Relaxed structures from a DFT study of randomly placed N vacancies in TiN (Fm-3m); 12.0 per 100 lattice sites, or 24% of the N sites

They can include metastable forms, forms that only their symmetry keeps from distorting, and reference structures, such as a clean host or a free molecule. Many lattices were held, and may come from another functional. Learned potentials proposed many of the starting structures, and made any amorphous part.

A periodic cell (79 N and 104 Ti atoms), relaxed in PBEsol with the lattice free:
183
Lattice="6.2934 -8.3846 6.3018 -10.4947 -6.295 -0.0031 4.1961 -6.297 -10.5148" pbc="T T T"
N -4.176 -14.676 -8.413
Ti -4.248 -12.607 -8.351
Ti 0.018 -12.647 -8.364
N -4.196 -10.505 -8.411
Ti -2.145 -10.454 -8.441
Ti 2.129 -10.486 -8.423
N -2.087 -8.4 -8.417
N 2.078 -8.395 -8.428
Ti 4.205 -8.369 -8.437
Ti -0.003 -8.313 -8.361
Ti 2.085 -6.374 -8.36
N 4.188 -6.278 -8.411
Ti -2.108 -8.41 -6.385
Ti 2.105 -8.403 -6.387
Ti 4.183 -6.284 -6.364
Ti -2.081 -16.818 -6.316
N -0.005 -16.767 -6.314
Ti -4.278 -14.666 -6.304
Ti 0.032 -14.676 -6.346
N 2.078 -14.685 -6.317
N -4.187 -12.598 -6.311
Ti -2.08 -12.552 -6.253
N -0.022 -12.596 -6.32
Ti 2.044 -12.588 -6.325
N 4.19 -12.59 -6.31
Ti 6.318 -12.595 -6.275
N -6.319 -10.473 -6.333
Ti -4.212 -10.511 -6.314
N -2.098 -10.5 -6.329
N 2.088 -10.485 -6.318
Ti 4.181 -10.487 -6.298
N 6.297 -10.487 -6.315
N -4.197 -8.39 -6.299
N -0.002 -8.395 -6.323
N 4.18 -8.383 -6.284
Ti 0.004 -6.259 -6.299
N 2.105 -6.298 -6.298
Ti 2.106 -4.235 -6.258
Ti -0.004 -10.499 -6.227
Ti -0.015 -16.818 -4.257
Ti -0.015 -12.558 -4.266
Ti 8.397 -12.483 -4.251
Ti 6.335 -10.482 -4.281
Ti -6.303 -10.427 -4.298
Ti -0.007 -8.378 -4.293
Ti 0.038 -4.202 -4.295
N -0.003 -18.874 -4.198
Ti 2.096 -18.814 -4.209
N -2.092 -16.76 -4.2
N 2.071 -16.762 -4.211
Ti 4.121 -16.817 -4.211
N -4.189 -14.687 -4.201
Ti 2.179 -14.674 -4.198
N 4.212 -14.689 -4.224
Ti 10.457 -14.656 -4.201
Ti 6.23 -14.593 -4.22
Ti -4.118 -12.594 -4.209
N -2.088 -12.605 -4.198
N 2.077 -12.597 -4.207
Ti 4.197 -12.555 -4.21
N 6.308 -12.575 -4.183
Ti 2.068 -10.559 -4.201
N -4.219 -10.495 -4.205
Ti -2.099 -10.55 -4.203
N -0.012 -10.466 -4.205
N 4.199 -10.478 -4.215
Ti 4.281 -8.46 -4.203
N -6.298 -8.406 -4.217
Ti -4.275 -8.404 -4.193
N -4.181 -6.286 -4.219
Ti -2.06 -6.308 -4.185
N -0.002 -6.282 -4.213
Ti 2.029 -6.227 -4.17
N 2.095 -4.198 -4.209
Ti -2.134 -14.71 -4.141
Ti 4.123 -10.47 -2.189
Ti -4.162 -6.292 -2.202
Ti 0.041 -18.94 -2.125
Ti 2.162 -16.782 -2.116
Ti -2.053 -16.736 -2.134
Ti 0.01 -14.727 -2.052
N 2.05 -14.676 -2.116
Ti 4.184 -14.684 -2.099
N 6.306 -14.67 -2.132
Ti -4.27 -14.647 -2.098
N -4.21 -12.583 -2.12
Ti 2.158 -12.568 -2.094
N 4.198 -12.577 -2.097
Ti 6.249 -12.632 -2.104
Ti -2.137 -12.527 -2.098
Ti -4.137 -10.492 -2.121
N -2.105 -10.474 -2.118
N 2.082 -10.467 -2.117
Ti -0.007 -10.425 -2.133
N -8.404 -8.402 -2.095
N -4.202 -8.401 -2.101
N 4.197 -8.392 -2.109
Ti -6.289 -8.297 -2.054
Ti 4.19 -6.364 -2.063
N -6.3 -6.285 -2.088
N -2.084 -6.285 -2.119
Ti -0.007 -6.326 -2.129
N 2.103 -6.299 -2.125
Ti 2.095 -4.203 -2.114
Ti -2.178 -8.373 -2.034
Ti 2.176 -8.386 -2.038
Ti -2.183 -4.189 -2.036
Ti -0.015 -2.022 -2.009
Ti 4.199 -12.598 -0.061
Ti 2.005 -10.498 -0.09
Ti -4.22 -8.447 -0.071
Ti 2.072 -6.291 -0.063
Ti 0.05 -16.773 0.005
N -4.184 -14.736 -0.023
N -0.021 -14.678 -0.03
N 4.187 -14.666 0.006
Ti 2.076 -14.642 -0.009
Ti -4.19 -12.612 -0.045
N -2.096 -12.6 -0.017
Ti 0.005 -12.576 0.048
N 2.112 -12.554 0.007
N 6.304 -12.534 -0.025
N -4.204 -10.495 -0.008
Ti -2.09 -10.484 -0.025
N -0.007 -10.492 -0.018
Ti 6.328 -10.487 -0.045
Ti -8.384 -8.465 -0.028
N -6.297 -8.375 -0.002
N -2.131 -8.384 -0.001
N 2.108 -8.409 0.004
Ti 4.209 -8.356 0.009
Ti -6.249 -6.287 -0.017
Ti -2.011 -6.295 -0.033
N 0.003 -6.298 -0.014
N 4.189 -6.297 -0.008
N -6.292 -4.226 0.006
Ti -4.219 -4.225 -0.032
N -2.128 -4.217 0.006
N 2.101 -4.203 -0.01
Ti -2.055 -2.19 -0.007
N 0 -2.089 0.007
Ti -2.098 -14.641 0.056
Ti -6.286 -10.468 0.082
Ti 0.009 -8.401 0.083
Ti -0.008 -4.206 0.065
Ti -6.333 -8.397 2.015
N -2.111 -14.703 2.088
Ti -0.016 -14.697 2.057
Ti -4.198 -14.626 2.065
N -4.193 -12.591 2.103
Ti -2.084 -12.582 2.095
N 0.017 -12.58 2.099
Ti 2.055 -12.608 2.08
Ti -4.2 -10.566 2.097
N -6.297 -10.465 2.105
N -2.118 -10.48 2.098
Ti -0.094 -10.476 2.102
Ti 4.244 -10.491 2.145
Ti -2.037 -8.384 2.074
N 0.004 -8.396 2.103
N 4.198 -8.421 2.091
Ti 2.102 -8.339 2.091
N -2.145 -6.292 2.085
Ti -0.035 -6.311 2.104
N 2.088 -6.294 2.1
Ti 4.186 -6.305 2.1
N -0.012 -4.199 2.102
Ti 2.112 -4.168 2.11
Ti -2.048 -16.804 2.197
Ti -2.127 -14.692 4.105
Ti 4.186 -8.445 4.118
N -4.201 -14.678 4.21
N -2.092 -12.593 4.2
Ti 0.036 -12.593 4.239
N 2.099 -12.583 4.198
Ti -2.128 -10.477 4.207
N 0.014 -10.493 4.204
Ti 2.125 -10.48 4.204
N 4.21 -10.507 4.196
Ti 0.013 -8.406 4.181
N 2.102 -8.396 4.211
N 4.194 -6.292 4.21
Ti -4.215 -12.598 4.253

A periodic cell (79 N and 104 Ti atoms), relaxed in PBEsol with the lattice free:
183
Lattice="-10.503 -0.0019 -6.2898 -4.1938 8.4106 8.3765 4.2019 8.423 -8.3849" pbc="T T T"
N -6.265 8.428 -12.599
Ti -4.232 8.393 -12.57
Ti -4.203 6.231 -10.475
N -6.312 6.31 -10.477
Ti -6.357 8.423 -10.497
Ti -2.074 8.381 -10.461
N -0.025 8.421 -10.495
N -6.273 10.522 -10.495
Ti -4.186 10.551 -10.439
Ti -2.1 6.328 -8.458
Ti -0.009 8.46 -8.454
Ti -8.477 4.216 -8.392
N -8.404 6.306 -8.387
N -4.206 6.324 -8.401
Ti -6.305 6.395 -8.408
Ti -8.339 8.425 -8.374
N -6.293 8.419 -8.394
N -2.093 8.417 -8.39
N 2.106 8.422 -8.38
N -8.396 10.527 -8.39
Ti -6.291 10.516 -8.423
N -4.171 10.52 -8.402
N -6.299 12.623 -8.416
Ti -4.175 8.415 -8.307
Ti -2.08 10.483 -8.332
Ti -8.388 12.627 -8.328
N -10.495 2.104 -6.292
N -6.313 2.09 -6.297
Ti -8.378 2.171 -6.35
Ti -2.183 4.133 -6.303
N -8.402 4.205 -6.29
N -4.211 4.205 -6.307
Ti -8.419 6.32 -6.285
N -6.308 6.294 -6.305
Ti -4.275 6.3 -6.305
Ti 0.04 6.326 -6.272
N 2.099 6.324 -6.292
N -8.403 8.418 -6.275
Ti -6.27 8.413 -6.288
N -4.157 8.414 -6.279
Ti -2.123 8.408 -6.322
Ti 2.201 8.421 -6.306
Ti -8.422 10.512 -6.29
N -6.296 10.525 -6.296
Ti -4.257 10.53 -6.307
N 2.093 10.539 -6.285
Ti 0.028 10.561 -6.272
N -8.393 12.642 -6.297
Ti -6.25 12.639 -6.309
N -4.18 12.624 -6.288
Ti -8.318 14.672 -6.307
N -6.285 14.747 -6.277
Ti -6.298 4.181 -6.226
Ti -2.171 12.676 -6.232
Ti -6.295 6.323 -4.253
Ti -10.572 2.114 -4.19
Ti -6.306 2.105 -4.241
N -4.239 2.099 -4.192
N -10.506 4.217 -4.187
N -6.305 4.18 -4.204
Ti -4.184 4.23 -4.189
N -2.099 4.212 -4.207
N 2.088 4.213 -4.195
Ti -8.409 4.311 -4.181
Ti -10.45 6.271 -4.211
N -8.408 6.335 -4.167
N -4.167 6.322 -4.2
Ti -2.079 6.277 -4.23
N -0.023 6.331 -4.2
Ti 2.05 6.326 -4.205
Ti -8.331 8.397 -4.231
N -6.308 8.421 -4.184
Ti -4.272 8.404 -4.196
Ti -0.01 8.415 -4.19
N 2.088 8.421 -4.188
Ti 2.052 10.449 -4.199
N -8.39 10.512 -4.184
Ti -6.3 10.512 -4.173
N -4.152 10.496 -4.202
Ti -2.062 10.535 -4.209
N -0.011 10.507 -4.2
Ti -10.478 10.569 -4.187
Ti -4.159 12.51 -4.192
N -10.505 12.631 -4.2
Ti -8.407 12.641 -4.215
N -6.278 12.637 -4.198
N -2.103 12.615 -4.187
Ti -6.38 14.683 -4.206
N -8.399 14.755 -4.216
Ti -0.033 4.245 -4.141
Ti -0.068 12.594 -4.139
Ti -10.475 14.751 -4.129
Ti -6.298 4.183 -2.169
Ti 0.034 14.723 -2.17
Ti -4.16 2.109 -2.086
N -2.104 2.106 -2.1
Ti 0.024 2.101 -2.095
Ti -10.417 4.13 -2.111
Ti -2.114 4.148 -2.091
N -8.377 4.176 -2.098
N -4.222 4.204 -2.099
N -0.001 4.221 -2.1
Ti -8.352 6.25 -2.09
Ti -4.211 6.293 -2.087
Ti 0.04 6.274 -2.103
N -12.575 8.387 -2.125
N -4.178 8.421 -2.121
Ti -2.149 8.405 -2.065
Ti -10.515 8.461 -2.076
Ti -6.224 8.479 -2.084
Ti -12.573 10.512 -2.11
N -10.479 10.506 -2.09
N -6.316 10.518 -2.087
Ti -4.268 10.532 -2.095
Ti -8.412 10.608 -2.149
Ti 0.06 10.586 -2.129
Ti -10.501 12.603 -2.139
N -8.402 12.622 -2.092
Ti -6.291 12.632 -2.08
N -4.187 12.635 -2.107
N 0.013 12.63 -2.097
Ti -2.096 12.726 -2.087
N -6.292 14.747 -2.127
N -2.086 14.742 -2.097
Ti -4.204 14.738 -2.038
Ti -4.163 4.228 -0.065
Ti -12.591 8.384 -0.096
Ti -4.189 12.618 -0.07
Ti -0.057 0.094 -0.004
N -4.231 2.131 0.029
Ti -2.147 2.123 0.024
Ti -8.446 4.202 -0.021
N -2.116 4.223 0.024
Ti -0.012 4.215 0.015
N -12.588 6.3 -0.026
N -8.378 6.298 -0.021
N -4.206 6.288 0.005
Ti -2.108 6.326 0.013
N -0.007 6.33 0.015
Ti -6.282 6.379 0.046
Ti -8.383 8.329 0.023
N -10.483 8.404 -0.035
N -6.313 8.421 -0.022
Ti -4.177 8.379 -0.028
N -2.097 8.42 -0.016
Ti -0.034 8.423 -0.025
Ti -10.556 10.434 -0.006
N -12.591 10.509 -0.009
Ti -6.22 10.503 0
N -4.183 10.521 -0.009
N 0.005 10.502 -0.022
Ti -0.031 12.536 -0.023
N -6.281 12.625 0.024
N -2.108 12.624 -0.009
Ti -8.314 12.707 0.012
N -4.208 14.738 0.031
Ti -2.198 14.725 0.023
Ti -10.5 6.311 0.054
Ti -2.083 10.524 0.068
Ti -8.399 6.292 2.021
Ti -10.43 8.415 2.021
Ti -2.03 4.18 2.079
N -6.302 6.298 2.088
Ti -4.261 6.348 2.082
N -8.403 8.4 2.094
Ti -6.325 8.415 2.079
N -4.186 8.404 2.092
Ti -2.119 8.472 2.09
Ti -4.202 10.429 2.083
Ti -8.43 10.523 2.145
N -6.306 10.514 2.083
N -2.107 10.524 2.096
Ti -2.024 12.631 2.076
Ti -6.203 6.291 4.172
N -4.171 6.277 4.171
Ti -2.136 6.332 4.183
N -6.298 8.407 4.188
Ti -4.186 8.411 4.207
Ti -8.337 8.478 4.197
Ti -6.308 10.531 4.161
N -4.198 10.534 4.172
Ti -6.306 8.392 6.288
N -4.192 8.401 6.31

A periodic cell (79 N and 104 Ti atoms), relaxed in PBEsol with the lattice free:
183
Lattice="-0.005 -8.4116 8.4007 -4.1985 8.4078 8.3993 -12.6001 -2.1071 -2.0969" pbc="T T T"
N -12.595 -2.107 0.006
Ti -10.52 -2.092 -0.012
N -8.379 -2.122 0.011
Ti -8.394 -0.089 0.012
N -6.304 0 0.002
Ti -4.211 -0.032 0.041
N -2.112 -0.009 0.002
Ti -12.63 0.023 0.068
Ti -6.378 0.077 2.045
N -12.596 -4.214 2.115
N -8.367 -4.199 2.103
Ti -10.486 -4.142 2.112
Ti -4.177 -2.182 2.126
Ti -12.617 -2.118 2.104
N -10.497 -2.109 2.11
Ti -8.434 -2.125 2.104
N -2.11 -2.11 2.119
N -12.602 -0.003 2.106
Ti -10.464 -0.003 2.076
N -8.391 0.001 2.099
Ti -2.01 0.024 2.077
Ti -8.399 2.116 2.185
Ti -6.276 2.067 4.123
N -12.607 -6.321 4.223
N -8.408 -6.327 4.187
Ti -12.6 -4.246 4.218
N -10.499 -4.221 4.203
Ti -8.454 -4.221 4.196
Ti -4.152 -4.204 4.208
N -2.111 -4.217 4.218
Ti -0.076 -4.183 4.212
N -12.596 -2.108 4.208
Ti -10.457 -2.099 4.229
N -8.358 -2.108 4.186
Ti -6.304 -2.073 4.233
N -4.235 -2.09 4.175
Ti -2.125 -2.074 4.217
N -14.699 0.009 4.217
Ti -12.63 0.036 4.203
N -10.499 -0.005 4.197
Ti -8.444 -0.002 4.211
N -2.116 -0.007 4.197
Ti -2.121 2.014 4.195
N -12.618 2.09 4.191
Ti -10.49 2.093 4.181
N -8.364 2.107 4.201
N -4.219 2.092 4.2
Ti -12.638 4.087 4.203
N -14.696 4.193 4.213
Ti -10.508 -6.341 4.287
Ti -4.166 0.003 4.257
Ti -14.731 2.075 4.252
Ti -8.376 -6.292 6.209
Ti -10.502 -4.194 6.248
Ti -12.596 -2.143 6.249
Ti -4.228 -2.108 6.196
Ti -8.458 2.121 6.213
Ti -4.127 2.135 6.22
Ti -10.507 4.224 6.234
Ti -10.405 -8.434 6.305
N -8.397 -8.418 6.28
N -10.492 -6.311 6.317
N -6.304 -6.315 6.297
N -2.097 -6.332 6.317
Ti -12.542 -6.232 6.314
Ti -4.213 -6.242 6.27
N -12.601 -4.198 6.333
N -8.409 -4.21 6.314
N -4.197 -4.194 6.314
Ti -2.101 -4.248 6.29
N -14.702 -2.115 6.321
N -10.504 -2.115 6.332
Ti -8.378 -2.105 6.267
N -6.296 -2.103 6.291
N -2.103 -2.117 6.334
Ti -14.617 -0.088 6.319
N -12.597 -0.009 6.305
Ti -10.5 -0.019 6.317
N -8.38 0.019 6.291
N -4.219 0.012 6.303
Ti -2.143 0.009 6.333
Ti -12.497 2.127 6.319
N -10.481 2.116 6.312
N -12.582 4.208 6.294
N -8.391 4.187 6.307
N -4.217 4.177 6.304
Ti -14.653 4.288 6.285
Ti -8.405 6.227 6.284
Ti -4.191 6.253 6.261
Ti -6.373 -8.406 6.36
Ti -6.302 -4.231 6.385
Ti -6.28 -0.025 6.397
Ti -6.295 4.25 6.375
Ti -12.576 6.276 6.376
Ti -8.388 -0.044 8.307
Ti -12.631 0.094 8.342
Ti -10.471 6.377 8.326
N -10.517 -8.411 8.391
Ti -10.582 -6.389 8.383
Ti -2.206 -6.411 8.395
N -12.631 -6.326 8.388
Ti -6.202 -6.346 8.4
N -4.205 -6.317 8.398
Ti -12.652 -4.302 8.406
N -6.306 -4.205 8.395
Ti -4.247 -4.23 8.402
Ti -8.345 -4.145 8.395
N -8.409 -2.099 8.404
Ti -6.382 -2.07 8.413
Ti -14.782 -2.026 8.382
Ti -10.442 -2.011 8.42
Ti -2.046 -2.03 8.351
N -14.698 0.009 8.403
N -10.497 -0.003 8.41
N -6.307 0.023 8.403
Ti -4.214 0.012 8.39
Ti -10.545 2.01 8.424
Ti -14.699 2.071 8.4
N -12.6 2.102 8.414
Ti -16.774 4.159 8.421
N -14.712 4.176 8.399
Ti -12.69 4.183 8.403
N -6.313 4.189 8.393
Ti -8.35 4.26 8.391
Ti -4.285 4.27 8.395
N -8.412 6.299 8.414
Ti -6.357 6.331 8.407
N -4.202 6.282 8.402
Ti -4.197 8.298 8.415
Ti -6.336 2.08 8.496
Ti -2.108 -4.282 10.414
Ti -6.296 -4.201 10.419
Ti -6.226 0.019 10.418
Ti -12.546 -6.289 10.466
N -10.501 -6.306 10.476
N -6.317 -6.302 10.489
N -2.107 -6.312 10.49
Ti -4.207 -6.207 10.54
N -12.613 -4.207 10.487
Ti -10.532 -4.177 10.541
N -8.416 -4.213 10.478
N -4.172 -4.179 10.492
Ti -12.595 -2.179 10.468
Ti -8.394 -2.175 10.534
N -14.669 -2.111 10.494
N -10.525 -2.086 10.498
N -6.307 -2.089 10.51
Ti -14.729 -0.086 10.495
Ti -10.504 -0.026 10.455
N -4.195 -0.02 10.49
N -10.481 2.072 10.498
N -6.314 2.077 10.517
Ti -12.499 2.176 10.519
Ti -10.488 4.13 10.486
N -8.429 4.193 10.491
Ti -6.307 4.16 10.467
N -4.191 4.193 10.494
Ti -14.677 -4.125 10.573
Ti -4.27 -2.14 10.585
Ti -4.18 2.132 10.581
Ti -8.436 2.168 10.593
N -10.498 -4.177 12.591
Ti -8.446 -4.194 12.602
Ti -4.201 -4.202 12.604
Ti -14.794 -2.093 12.616
Ti -10.442 -2.112 12.583
N -8.397 -2.076 12.61
Ti -6.331 -2.058 12.595
N -4.202 -2.118 12.596
N -14.7 -0.007 12.596
Ti -12.668 0.046 12.615
Ti -8.4 -0.012 12.605
Ti -4.117 -0.025 12.589
Ti -10.483 2.036 12.599
N -8.394 2.064 12.613
Ti -6.321 2.121 12.607
N -4.191 2.091 12.608
Ti -4.209 2.123 14.63
N -14.704 -2.103 14.691
N -10.508 -2.088 14.675
N -6.31 -2.101 14.697
N -4.211 -0.007 14.706
Ti -6.226 0.005 14.773
